Relaxed structures from a DFT study of these cases:
- pseudomorphic Al on Hf(0001)
- Al (Fm-3m)

They can include metastable forms and reference structures, such as a clean host or a free molecule. Learned potentials proposed many of the starting structures, and made any amorphous part.

Whole layers (AlHf8, net moment 0.9 μB), relaxed in r2SCAN+rVV10 with the first 2 atoms held:
9
Lattice="3.1861 0 0 1.5931 2.7592 0 0 0 39.6" pbc="T T F"
Hf 0 0 2
Hf 3.186 1.839 4.513
Hf 0 0 7.077
Hf 3.185 1.839 9.569
Hf 4.778 2.759 12.101
Hf 3.184 1.839 14.589
Hf 4.777 2.758 17.151
Hf 3.184 1.838 19.615
Al 4.777 2.758 21.947

Whole layers (AlHf8, net moment 0.9 μB), relaxed in r2SCAN+rVV10 with the first 2 atoms held:
9
Lattice="3.1861 0 0 1.5931 2.7592 0 0 0 39.6" pbc="T T F"
Hf 0 0 2
Hf 3.186 1.839 4.513
Hf 0 0 7.077
Hf 3.186 1.839 9.569
Hf 0 0 12.1
Hf 3.186 1.839 14.585
Hf 0 0 17.157
Hf 3.186 1.839 19.613
Al 1.593 0.92 21.94

Whole layers (AlHf8), relaxed in PBEsol with the first 2 atoms held:
9
Lattice="3.1596 0 0 1.5798 2.7363 0 0 0 39.2705" pbc="T T F"
Hf 0 0 1.983
Hf 3.16 1.824 4.475
Hf 0 0 7.013
Hf 3.16 1.824 9.502
Hf 0 0 12.007
Hf 3.16 1.824 14.487
Hf 0 0 17.031
Hf 3.16 1.824 19.471
Al 1.58 0.912 21.803

Whole layers (AlHf8), relaxed in rev-vdW-DF2 with the first 2 atoms held:
9
Lattice="3.1784 0 0 1.5892 2.7526 0 0 0 39.5042" pbc="T T F"
Hf 0 0 1.995
Hf 3.178 1.835 4.502
Hf 0 0 7.055
Hf 3.178 1.835 9.558
Hf 0 0 12.08
Hf 3.178 1.835 14.574
Hf 0 0 17.137
Hf 3.178 1.835 19.589
Al 1.589 0.917 21.941

Whole layers (AlHf8, net moment 0.5 μB), relaxed in RPBE with the first 2 atoms held:
9
Lattice="3.2338 0 0 1.6169 2.8005 0 0 0 40.1928" pbc="T T F"
Hf 0 0 2.03
Hf 3.234 1.867 4.58
Hf 0 0 7.184
Hf 3.234 1.867 9.72
Hf 0 0 12.296
Hf 3.234 1.867 14.823
Hf 0 0 17.44
Hf 3.234 1.867 19.93
Al 1.617 0.934 22.292

Whole layers (Al2Hf8, net moment 0.9 μB), relaxed in r2SCAN+rVV10 with the first 2 atoms held:
10
Lattice="3.1861 0 0 1.5931 2.7592 0 0 0 39.6" pbc="T T F"
Hf 0 0 2
Hf 3.186 1.839 4.513
Hf 0 0 7.076
Hf 3.186 1.84 9.57
Hf 0 0 12.1
Hf 3.186 1.84 14.587
Hf 0 0 17.163
Hf 3.187 1.84 19.608
Al 1.594 0.92 21.939
Al 3.187 1.84 24.117

Whole layers (Al2Hf8, net moment 0.9 μB), relaxed in r2SCAN+rVV10 with the first 2 atoms held:
10
Lattice="3.1861 0 0 1.5931 2.7592 0 0 0 39.6" pbc="T T F"
Hf 0 0 2
Hf 3.186 1.839 4.513
Hf 0 0 7.075
Hf 3.186 1.839 9.57
Hf 0 0 12.099
Hf 3.186 1.839 14.587
Hf 0 0 17.161
Hf 3.186 1.839 19.6
Al 1.593 0.92 21.965
Al 0 0 24.183

Whole layers (Al2Hf8), relaxed in PBEsol with the first 2 atoms held:
10
Lattice="3.1596 0 0 1.5798 2.7363 0 0 0 39.2705" pbc="T T F"
Hf 0 0 1.983
Hf 3.16 1.824 4.475
Hf 0 0 7.012
Hf 3.159 1.824 9.504
Hf 1.58 2.736 12.006
Hf 3.159 1.824 14.491
Hf 1.58 2.736 17.035
Hf 3.159 1.823 19.468
Al 1.579 0.911 21.802
Al 3.159 1.823 24.006

Whole layers (Al2Hf8), relaxed in rev-vdW-DF2 with the first 2 atoms held:
10
Lattice="3.1784 0 0 1.5892 2.7526 0 0 0 39.5042" pbc="T T F"
Hf 0 0 1.995
Hf 3.178 1.835 4.502
Hf 0 0 7.055
Hf 3.178 1.835 9.561
Hf 0 0 12.079
Hf 3.178 1.835 14.578
Hf 0 0 17.14
Hf 3.178 1.835 19.587
Al 1.589 0.918 21.937
Al 3.178 1.835 24.168

Whole layers (Al2Hf8, net moment 0.5 μB), relaxed in RPBE with the first 2 atoms held:
10
Lattice="3.2338 0 0 1.6169 2.8005 0 0 0 40.1928" pbc="T T F"
Hf 0 0 2.03
Hf 3.234 1.867 4.58
Hf 1.617 2.8 7.183
Hf 3.233 1.866 9.72
Hf 1.616 2.8 12.295
Hf 3.233 1.866 14.824
Hf 4.849 2.799 17.446
Hf 3.232 1.865 19.928
Al 1.615 0.932 22.293
Al 3.232 1.865 24.516

Whole layers (Al3Hf8, net moment 0.9 μB), relaxed in r2SCAN+rVV10 with the first 2 atoms held:
11
Lattice="3.1861 0 0 1.5931 2.7592 0 0 0 39.6" pbc="T T F"
Hf 0 0 2
Hf 3.186 1.839 4.513
Hf 1.594 2.758 7.075
Hf 3.188 1.838 9.571
Hf 1.595 2.757 12.096
Hf 3.189 1.837 14.589
Hf 1.597 2.756 17.158
Hf 3.19 1.836 19.604
Al 1.597 0.916 21.922
Al 3.19 1.836 23.995
Al 1.597 2.755 26.117

Whole layers (Al3Hf8, net moment 0.9 μB), relaxed in r2SCAN+rVV10 with the first 2 atoms held:
11
Lattice="3.1861 0 0 1.5931 2.7592 0 0 0 39.6" pbc="T T F"
Hf 0 0 2
Hf 3.186 1.839 4.513
Hf 0 0 7.076
Hf 3.186 1.839 9.572
Hf 0 0 12.097
Hf 3.186 1.839 14.592
Hf 3.186 0 17.16
Hf 3.186 1.839 19.606
Al 1.593 0.92 21.925
Al 3.186 1.839 23.996
Al 1.593 0.92 26.113

Whole layers (Al3Hf8), relaxed in PBEsol with the first 2 atoms held:
11
Lattice="3.1596 0 0 1.5798 2.7363 0 0 0 39.2705" pbc="T T F"
Hf 0 0 1.983
Hf 3.16 1.824 4.475
Hf 0 0 7.013
Hf 3.16 1.824 9.504
Hf 0 0 12.003
Hf 3.16 1.824 14.494
Hf 0 0 17.029
Hf 3.16 1.824 19.465
Al 1.58 0.912 21.786
Al 3.16 1.824 23.878
Al 0 0 26.023

Whole layers (Al3Hf8), relaxed in rev-vdW-DF2 with the first 2 atoms held:
11
Lattice="3.1784 0 0 1.5892 2.7526 0 0 0 39.5042" pbc="T T F"
Hf 0 0 1.995
Hf 3.178 1.835 4.502
Hf 0 0 7.054
Hf 3.178 1.835 9.562
Hf 0 0 12.076
Hf 3.178 1.835 14.581
Hf 0 0 17.136
Hf 3.178 1.835 19.585
Al 1.589 0.917 21.918
Al 3.178 1.835 24.013
Al 0 0 26.183

Whole layers (Al3Hf8, net moment 0.5 μB), relaxed in RPBE with the first 2 atoms held:
11
Lattice="3.2338 0 0 1.6169 2.8005 0 0 0 40.1928" pbc="T T F"
Hf 0 0 2.03
Hf 3.234 1.867 4.58
Hf 3.233 0.001 7.182
Hf 3.233 1.868 9.721
Hf 3.232 0.002 12.291
Hf 3.232 1.869 14.826
Hf 3.232 0.002 17.442
Hf 3.232 1.869 19.923
Al 1.615 0.936 22.276
Al 3.232 1.87 24.372
Al 3.232 0.003 26.53

Whole layers (AlHf8, net moment 0.2 μB), relaxed in r2SCAN+rVV10 with the first 2 atoms held:
9
Lattice="3.1861 0 0 1.5931 2.7592 0 0 0 39.6" pbc="T T F"
Hf 0 0 2
Hf 3.186 1.839 4.513
Hf 0 0 7.074
Hf 3.186 1.839 9.575
Hf 4.779 2.759 12.08
Hf 3.185 1.839 14.62
Hf 4.778 2.759 17.101
Al 3.185 1.839 19.457
Hf 4.778 2.759 21.758

Whole layers (AlHf8, net moment 2.3 μB), relaxed in r2SCAN+rVV10 with the first 2 atoms held:
9
Lattice="3.1861 0 0 1.5931 2.7592 0 0 0 39.6" pbc="T T F"
Hf 0 0 2
Hf 3.186 1.839 4.513
Hf 0 0 7.073
Hf 3.186 1.839 9.577
Hf 0 0 12.078
Hf 3.186 1.839 14.636
Hf 0 0 17.085
Al 3.186 1.839 19.463
Hf 1.593 0.92 21.769

Whole layers (AlHf8, net moment 0.4 μB), relaxed in PBEsol with the first 2 atoms held:
9
Lattice="3.1596 0 0 1.5798 2.7363 0 0 0 39.2705" pbc="T T F"
Hf 0 0 1.983
Hf 3.16 1.824 4.475
Hf 0 0 7.014
Hf 3.16 1.824 9.505
Hf 0 0 11.996
Hf 3.159 1.824 14.516
Hf 0 0 16.984
Al 3.159 1.824 19.334
Hf 0 0 21.627

Whole layers (AlHf8, net moment 0.3 μB), relaxed in rev-vdW-DF2 with the first 2 atoms held:
9
Lattice="3.1784 0 0 1.5892 2.7526 0 0 0 39.5042" pbc="T T F"
Hf 0 0 1.995
Hf 3.178 1.835 4.502
Hf 0 0 7.056
Hf 3.178 1.835 9.563
Hf 0 0 12.068
Hf 3.178 1.835 14.606
Hf 0 0 17.086
Al 3.178 1.835 19.448
Hf 0 0 21.752

Whole layers (AlHf8), relaxed in RPBE with the first 2 atoms held:
9
Lattice="3.2338 0 0 1.6169 2.8005 0 0 0 40.1928" pbc="T T F"
Hf 0 0 2.03
Hf 3.234 1.867 4.58
Hf 0 0 7.18
Hf 3.233 1.867 9.727
Hf 4.85 2.8 12.275
Hf 3.232 1.866 14.859
Hf 4.849 2.8 17.377
Al 3.232 1.866 19.761
Hf 4.849 2.8 22.081
